Relaxed surfaces of KNaSb2Se4 (P1)

Miller indices refer to the conventional cell with roughly a = 7.4 Å, b = 6.2 Å, c = 6.3 Å, alpha = 89.9°, beta = 110.2°, gamma = 66.4°. A slab's termination, or an adsorbate's site, needn't be the most stable one. Unless it was free, the lattice is the bulk crystal's, which may come from another functional.

A (100) slab (3 K, 3 Na, 6 Sb and 12 Se atoms), relaxed in r2SCAN+rVV10 with the first 8 atoms held:
24
Lattice="6.1823 0 0 0.0024 6.2939 0 0 0 31.4007" pbc="T T F"
Se 5.169 0.099 14.018
Se 2.063 4.013 14.253
Sb 1.622 0.314 14.505
Sb 4.726 3.827 14.542
Se 1.731 0.518 16.986
Se 4.886 3.693 17.022
Na 1.778 3.672 17.223
K 4.83 0.531 17.382
Se 2.457 2.762 7.896
Se 5.521 0.353 8.012
Sb 1.962 0.201 8.393
Sb 5.048 2.932 8.43
Se 2.11 0.033 10.898
Se 5.147 3.069 10.947
Na 5.19 6.238 10.952
K 2.063 3.171 11.099
Se 1.892 3.89 20.291
Se 4.998 1.464 20.453
Sb 4.537 4.076 20.674
Sb 1.469 1.308 20.773
Se 4.661 4.271 23.187
Na 4.658 1.114 23.282
Se 1.583 1.192 23.293
K 1.58 4.328 23.602

A (10-1) slab (3 K, 3 Na, 6 Sb and 12 Se atoms), relaxed in r2SCAN+rVV10 with the first 8 atoms held:
24
Lattice="6.1823 0 0 -2.7849 7.3052 0 0 0 30.3008" pbc="T T F"
Na 2.393 1.347 13.155
Se 5.501 1.508 13.278
Sb -0.841 3.556 14.682
Se 2.678 3.706 14.991
K 2.662 6.876 15.765
Se -0.436 7.221 15.96
Sb 2.239 2.14 17.077
Se -0.396 2.668 17.146
Se -0.684 4.835 7.777
Na 2.395 4.571 8.068
Sb -0.811 6.812 9.291
Se 2.734 6.985 9.634
K -0.709 2.875 10.389
Se 2.375 3.2 10.634
Sb 2.265 5.44 11.759
Se -0.366 5.928 11.759
Na -0.403 5.426 18.539
Se 2.692 5.464 18.704
Sb 5.38 0.33 19.932
Se 2.72 0.67 20.186
Se -0.459 4.14 21.252
K 2.641 3.712 21.533
Sb -0.551 6.389 22.282
Se 3.041 6.937 22.428

A (001) slab (3 K, 3 Na, 6 Sb and 12 Se atoms), relaxed in r2SCAN+rVV10 with the first 8 atoms held:
24
Lattice="6.1823 0 0 -2.7825 6.7181 0 0 0 31.0865" pbc="T T F"
Sb 1.944 1.844 13.625
Se -0.72 2.182 13.69
Se -0.679 6.21 14.421
Na 2.395 6.015 14.475
Se 2.389 3.282 15.813
Sb -1.158 2.91 16.194
Se 5.134 0.683 17.303
K 2.05 0.319 17.462
Sb -0.902 6.3 7.853
Se 2.649 6.671 7.934
Se -0.728 3.89 8.414
Na 2.366 3.806 8.878
Se 2.372 0.978 10.106
Sb 5.01 0.63 10.422
K -0.734 4.668 11.55
Se 2.349 5.109 11.558
Sb 1.969 4.119 19.412
Se -0.702 4.451 19.424
Na 5.184 1.596 20.265
Se 2.11 1.807 20.33
Se 2.416 5.593 21.601
Sb -1.141 5.222 21.907
Se -1.031 3.04 23.103
K 2.074 2.748 23.356

A (10-2) slab (4 K, 4 Na, 8 Sb and 16 Se atoms), relaxed in r2SCAN+rVV10 with the first 8 atoms held:
32
Lattice="6.1823 0 0 0.6149 12.5453 0 0 0 28.1536" pbc="T T F"
K 5.447 2.268 14.029
Se 5.786 5.658 13.95
Na 5.793 8.7 14.04
Se 2.349 2.664 14.058
Sb 2.239 5.152 14.114
Se 2.719 8.898 14.082
Sb 2.559 11.349 14.473
Se 6.077 11.618 14.689
Se 2.601 9.7 7.698
Na 5.694 9.616 8.056
Sb 2.464 12.108 8.305
Se 6.029 12.47 8.558
Se 5.496 2.971 10.796
K 2.63 8.85 10.852
Se 2.95 12.238 10.929
Se 5.717 9.315 10.964
Na 2.385 2.699 11.119
Sb 5.593 11.819 11.073
Sb 5.329 5.385 11.335
Se 2.678 5.633 11.541
Na 2.445 2.093 17.132
Se 5.7 8.595 17.144
Se 3.006 11.612 17.082
Se 5.551 2.238 17.233
Sb 5.618 11.07 17.226
K 2.618 8.288 17.317
Sb 5.441 4.706 17.572
Se 2.773 5.042 17.691
Se 2.435 1.98 20.205
Sb 2.309 4.46 20.241
Se 5.889 4.949 20.16
K 5.539 1.6 20.363

A (101) slab (3 K, 3 Na, 6 Sb and 12 Se atoms), relaxed in r2SCAN+rVV10 with the first 12 atoms held:
24
Lattice="6.1823 0 0 -2.7801 10.7762 0 0 0 27.0265" pbc="T T F"
Se -0.72 5.16 11.424
Se 5.131 0.728 11.629
Sb 1.944 4.84 11.552
K 2.048 0.509 11.959
Se 2.389 7.236 12.61
Sb -1.158 7.13 13.132
Se 2.104 3.297 13.496
Na 5.178 3.162 13.648
Se -0.717 10.292 15.067
Sb 1.946 9.972 15.196
Se -1.049 5.86 15.272
K 2.05 5.641 15.603
Se 5.449 0.182 7.762
Sb -0.886 10.601 7.992
Se 2.365 2.197 9.12
Sb 4.978 2.073 9.51
Se -0.747 8.863 9.779
Na 2.353 9.029 10.048
Se 5.183 1.602 16.255
Sb 1.611 1.469 16.758
Na -1.05 8.305 17.13
Se 2.065 8.487 17.221
Se 1.694 0.203 18.916
K 4.799 0.216 19.224
